Relaxed structures: Fm-3m Au(111) on R-3 CaSnF6(01-12)

4 cells of Au(111) on 1 of CaSnF6(01-12), with [1-21] along [2-1-10]; the film is strained by +2.8% and +1.3% in the plane and −2.7% along its normal. The learned potential PET-MAD placed the film on the substrate, for up to three pairs of terminations. DFT then relaxed up to 6 Å on each side of the interface, with the rest of the substrate held and the rest of the film rigid, and the same atoms of each slab alone.

The interface (Au20Ca5F30Sn5), relaxed in r2SCAN+rVV10:
60
Lattice="5.1763 0 0 0 5.8886 0 0 0 44.8" pbc="T T F"
F 3.514 5.85 7.163
F 1.031 0.696 8.344
F 1.763 3.859 8.28
Sn 2.648 5.557 8.851
Ca 0.065 2.577 8.967
F 3.439 1.381 9.506
F 4.184 4.454 9.472
F 1.885 5.275 10.661
F 0.814 2.3 11.018
F 4.377 0.304 12.2
F 3.591 3.021 12.208
Sn 0 2.008 12.793
Ca 2.588 4.952 12.793
F 1.595 0.998 13.383
F 0.801 3.715 13.389
F 4.382 1.703 14.579
F 3.382 4.588 14.871
F 1.787 2.576 16.061
F 0.993 5.292 16.067
Ca 0 1.338 16.656
Sn 2.588 4.283 16.656
F 4.183 3.274 17.246
F 3.389 0.101 17.251
F 1.794 3.978 18.441
F 0.794 0.974 18.733
F 3.581 1.678 19.929
F 4.375 4.851 19.923
Sn 0 0.669 20.519
Ca 2.588 3.614 20.519
F 0.8 2.372 21.102
F 1.602 5.554 21.068
F 4.419 0.358 22.32
F 3.369 3.224 22.587
F 1.715 1.242 23.71
F 1.017 4.077 23.712
Sn 2.521 2.943 24.34
Ca 5.143 0.027 24.418
F 4.081 1.899 24.959
F 3.397 4.614 24.976
F 1.534 2.663 25.98
Au 4.819 5.197 28.21
Au 2.175 0.752 28.255
Au 4.735 2.223 28.267
Au 2.242 3.762 28.303
Au 0.491 0.766 30.568
Au 3.061 2.236 30.57
Au 0.481 3.71 30.555
Au 3.101 5.191 30.577
Au 3.982 0.765 32.858
Au 1.394 2.237 32.858
Au 3.982 3.709 32.858
Au 1.394 5.181 32.858
Au 2.261 0.761 35.158
Au 4.849 2.233 35.158
Au 2.261 3.705 35.158
Au 4.849 5.178 35.158
Au 0.539 0.762 37.509
Au 3.128 2.234 37.509
Au 0.539 3.706 37.509
Au 3.128 5.178 37.509

The strained slab of Fm-3m Au(111) alone (Au20), relaxed in r2SCAN+rVV10:
20
Lattice="5.1763 0 0 0 5.8886 0 0 0 22.4" pbc="T T F"
Au 2.168 0.757 6.593
Au 4.756 2.229 6.593
Au 2.168 3.701 6.593
Au 4.756 5.174 6.593
Au 0.454 0.758 8.905
Au 3.042 2.23 8.905
Au 0.454 3.703 8.905
Au 3.042 5.175 8.905
Au 3.928 0.759 11.199
Au 1.34 2.232 11.199
Au 3.928 3.704 11.199
Au 1.34 5.176 11.199
Au 2.207 0.756 13.498
Au 4.795 2.228 13.498
Au 2.207 3.7 13.498
Au 4.795 5.172 13.498
Au 0.485 0.756 15.85
Au 3.074 2.228 15.85
Au 0.485 3.7 15.85
Au 3.074 5.173 15.85
